Relaxed structures: Cmcm ZrSi(001) on Fm-3m Au(111)

3 cells of ZrSi(001) on 8 of Au(111), with [310] along [2-31]; the film is strained by +3.0% and +1.4% in the plane and −1.5% along its normal. The learned potential PET-MAD placed the film on the substrate, for up to three pairs of terminations. DFT then relaxed up to 6 Å on each side of the interface, with the rest of the substrate held and the rest of the film rigid, and the same atoms of each slab alone.

The interface (40 Au, 21 Si and 21 Zr atoms), relaxed in r2SCAN+rVV10:
82
Lattice="-1.4537 7.5535 0 -7.2684 -2.5178 0 0 0 36" pbc="T T F"
Au -7.267 -0.842 6.501
Au -4.359 -0.842 6.501
Au -5.813 1.676 6.501
Au -2.906 1.676 6.501
Au -7.267 4.194 6.501
Au -4.359 4.194 6.501
Au -1.452 4.194 6.501
Au -2.906 6.712 6.501
Au -5.814 -0.004 8.929
Au -2.907 -0.004 8.929
Au -7.268 2.514 8.929
Au -4.361 2.514 8.929
Au -1.454 2.514 8.929
Au -5.814 5.032 8.929
Au -2.907 5.032 8.929
Au -1.453 7.55 8.929
Au -5.815 -1.679 11.3
Au -7.268 0.839 11.3
Au -4.361 0.839 11.3
Au -1.454 0.839 11.3
Au -5.815 3.357 11.3
Au -2.907 3.357 11.3
Au -4.361 5.875 11.3
Au -1.454 5.875 11.3
Au -4.406 -0.811 13.618
Au -4.352 4.158 13.576
Au -2.866 6.729 13.575
Au -7.233 -0.882 13.685
Au -5.758 1.674 13.685
Au -1.462 4.204 13.652
Au -2.897 1.642 13.752
Au -7.229 4.209 13.751
Au -4.317 5.856 15.709
Au -7.164 2.386 15.984
Au -1.281 2.503 15.983
Au -5.723 -0.045 16.115
Au -4.073 3.112 16.15
Au -1.818 7.021 16.147
Au -2.944 0.593 17.179
Au -6.341 4.782 17.179
Si -2.645 2.826 18.24
Si -8.126 3.408 18.239
Zr -7.493 -1.235 18.396
Si -4.708 -0.631 18.354
Zr -5.578 2.083 18.396
Zr -3.622 5.456 18.405
Si -6.005 0.118 20.212
Zr -3.065 0.667 20.209
Si -4.053 3.434 20.184
Zr -1.131 4.019 20.184
Zr -6.464 4.851 20.209
Si -2.087 6.84 20.183
Zr -3.65 5.471 22.038
Si -4.61 -0.686 22.052
Zr -0.262 1.275 22.061
Zr -5.59 2.117 22.061
Si -2.677 2.671 22.052
Si -8.004 3.515 22.052
Si -5.989 0.104 23.888
Zr -3.063 0.662 23.887
Si -4.051 3.461 23.888
Zr -1.125 4.019 23.887
Zr -6.455 4.858 23.887
Si -2.112 6.818 23.888
Si -4.612 -0.686 25.723
Zr -0.272 1.283 25.714
Zr -5.602 2.123 25.714
Si -2.673 2.671 25.723
Si -8.003 3.51 25.723
Zr -3.664 5.48 25.714
Si -5.989 0.108 27.55
Si -4.05 3.465 27.55
Si -2.112 6.823 27.55
Zr -3.079 0.664 27.604
Zr -1.141 4.021 27.604
Zr -6.471 4.861 27.604
Zr -0.255 1.273 29.268
Zr -5.585 2.112 29.268
Zr -3.647 5.469 29.268
Si -4.776 -0.595 29.483
Si -2.838 2.763 29.483
Si -8.168 3.602 29.483

The strained slab of Cmcm ZrSi(001) alone (21 Si and 21 Zr atoms), relaxed in r2SCAN+rVV10:
42
Lattice="-1.4537 7.5535 0 -7.2684 -2.5178 0 0 0 25.6" pbc="T T F"
Si -4.747 -0.605 7.187
Si -2.809 2.752 7.187
Si -8.139 3.592 7.187
Zr -7.503 -1.252 7.42
Zr -5.565 2.105 7.42
Zr -3.627 5.463 7.42
Si -5.984 0.109 9.126
Zr -3.08 0.671 9.085
Si -4.046 3.466 9.126
Zr -1.142 4.028 9.085
Zr -6.472 4.868 9.085
Si -2.107 6.823 9.126
Si -4.605 -0.685 10.964
Zr -0.256 1.277 10.967
Zr -5.586 2.116 10.967
Si -2.667 2.672 10.964
Si -7.997 3.511 10.964
Zr -3.648 5.473 10.967
Si -5.985 0.105 12.802
Zr -3.059 0.663 12.801
Si -4.047 3.462 12.802
Zr -1.121 4.02 12.801
Zr -6.451 4.859 12.801
Si -2.108 6.819 12.802
Si -4.607 -0.685 14.637
Zr -0.268 1.285 14.628
Zr -5.598 2.124 14.628
Si -2.669 2.672 14.637
Si -7.999 3.511 14.637
Zr -3.66 5.481 14.628
Si -5.985 0.11 16.464
Zr -3.075 0.666 16.518
Si -4.046 3.467 16.464
Zr -1.137 4.023 16.518
Zr -6.467 4.862 16.518
Si -2.108 6.824 16.464
Zr -0.251 1.274 18.183
Zr -5.581 2.113 18.183
Zr -3.643 5.47 18.183
Si -4.772 -0.593 18.397
Si -2.834 2.764 18.397
Si -8.164 3.603 18.397
